Relaxed structures: WMo10

Films of WMo10 with (100) faces were cut to different thicknesses. Each has the bulk's composition, and bare surfaces. Indices refer to the conventional cell of the ordered crystal (C2/m). On the cubic axes of the simpler crystal in which Mo and W aren't told apart, (100) is of the type {320}. The in-plane lattice was held at the bulk's, and all atoms relaxed.

The (100) surface of WMo10 (C2/m), 4.8 Å film, relaxed in r2SCAN:
11
Lattice="11.3592 0 0 0 3.1569 0 0 0 17.3438" pbc="T T F"
Mo 1.862 0 6.615
Mo 3.778 1.578 7.069
Mo 6.03 0 7.48
Mo 8.302 1.578 7.974
Mo 10.533 0 8.189
W 1.312 1.578 8.672
Mo 3.45 0 9.155
Mo 5.681 1.578 9.37
Mo 7.953 0 9.864
Mo 10.205 1.578 10.275
Mo 0.761 0 10.728

The (100) surface of WMo10 (C2/m), 4.8 Å film, relaxed in PBEsol:
11
Lattice="11.285 0 0 0 3.1366 0 0 0 17.3438" pbc="T T F"
Mo 1.85 0 6.64
Mo 3.773 1.568 7.096
Mo 5.998 0 7.476
Mo 8.234 1.568 7.963
Mo 10.455 0 8.176
W 1.303 1.568 8.672
Mo 3.436 0 9.168
Mo 5.658 1.568 9.381
Mo 7.894 0 9.867
Mo 10.119 1.568 10.248
Mo 0.757 0 10.704

The (100) surface of WMo10 (C2/m), 9.5 Å film, relaxed in r2SCAN:
22
Lattice="11.3592 0 0 0 3.1569 0 0 0 22.1171" pbc="T T F"
Mo 1.947 0 6.641
Mo 3.91 1.578 6.999
Mo 6.111 0 7.445
Mo 8.249 1.578 7.847
Mo 10.469 0 8.217
W 1.297 1.578 8.613
Mo 3.527 0 9.144
Mo 5.688 1.578 9.546
Mo 7.877 0 9.964
Mo 10.049 1.578 10.347
Mo 0.888 0 10.82
Mo 3.047 1.578 11.297
Mo 5.245 0 11.77
Mo 7.417 1.578 12.153
Mo 9.606 0 12.571
Mo 0.408 1.578 12.973
W 2.639 0 13.504
Mo 4.826 1.578 13.9
Mo 7.046 0 14.27
Mo 9.184 1.578 14.672
Mo 0.026 0 15.118
Mo 1.989 1.578 15.476

The (100) surface of WMo10 (C2/m), 9.5 Å film, relaxed in PBEsol:
22
Lattice="11.285 0 0 0 3.1366 0 0 0 22.1171" pbc="T T F"
Mo 1.917 0 6.677
Mo 3.892 1.568 7.022
Mo 6.059 0 7.467
Mo 8.205 1.568 7.868
Mo 10.397 0 8.227
W 1.286 1.568 8.636
Mo 3.503 0 9.154
Mo 5.653 1.568 9.556
Mo 7.827 0 9.972
Mo 9.983 1.568 10.356
Mo 0.88 0 10.821
Mo 3.03 1.568 11.296
Mo 5.212 0 11.761
Mo 7.367 1.568 12.145
Mo 9.542 0 12.561
Mo 0.406 1.568 12.963
W 2.624 0 13.481
Mo 4.797 1.568 13.89
Mo 6.99 0 14.249
Mo 9.135 1.568 14.65
Mo 0.018 0 15.095
Mo 1.992 1.568 15.44

The (100) surface of WMo10 (C2/m), 14.3 Å film, relaxed in r2SCAN:
33
Lattice="11.3592 0 0 0 3.1569 0 0 0 26.8903" pbc="T T F"
Mo 1.898 0 6.629
Mo 3.892 1.578 6.996
Mo 6.102 0 7.426
Mo 8.27 1.578 7.85
Mo 10.464 0 8.213
W 1.292 1.578 8.607
Mo 3.512 0 9.107
Mo 5.692 1.578 9.514
Mo 7.883 0 9.936
Mo 10.058 1.578 10.35
Mo 0.885 0 10.816
Mo 3.067 1.578 11.276
Mo 5.256 0 11.707
Mo 7.433 1.578 12.134
Mo 9.607 0 12.555
Mo 0.426 1.578 12.993
W 2.624 0 13.445
Mo 4.822 1.578 13.897
Mo 6.999 0 14.336
Mo 9.174 1.578 14.756
Mo 11.35 0 15.183
Mo 2.18 1.578 15.614
Mo 4.362 0 16.074
Mo 6.548 1.578 16.54
Mo 8.723 0 16.954
Mo 10.914 1.578 17.376
Mo 1.736 0 17.783
W 3.955 1.578 18.283
Mo 6.142 0 18.677
Mo 8.336 1.578 19.04
Mo 10.504 0 19.464
Mo 1.355 1.578 19.894
Mo 3.349 0 20.262

The (100) surface of WMo10 (C2/m), 14.3 Å film, relaxed in PBEsol:
33
Lattice="11.285 0 0 0 3.1366 0 0 0 26.8903" pbc="T T F"
Mo 1.872 0 6.682
Mo 3.877 1.568 7.034
Mo 6.052 0 7.461
Mo 8.222 1.568 7.888
Mo 10.397 0 8.235
W 1.282 1.568 8.648
Mo 3.489 0 9.135
Mo 5.657 1.568 9.539
Mo 7.834 0 9.96
Mo 9.992 1.568 10.373
Mo 0.876 0 10.833
Mo 3.049 1.568 11.291
Mo 5.223 0 11.716
Mo 7.385 1.568 12.141
Mo 9.544 0 12.562
Mo 0.422 1.568 12.996
W 2.606 0 13.445
Mo 4.791 1.568 13.894
Mo 6.954 0 14.328
Mo 9.113 1.568 14.75
Mo 11.275 0 15.175
Mo 2.164 1.568 15.599
Mo 4.337 0 16.057
Mo 6.506 1.568 16.518
Mo 8.664 0 16.93
Mo 10.841 1.568 17.351
Mo 1.724 0 17.756
W 3.931 1.568 18.242
Mo 6.101 0 18.656
Mo 8.276 1.568 19.003
Mo 10.446 0 19.429
Mo 1.336 1.568 19.856
Mo 3.341 0 20.208
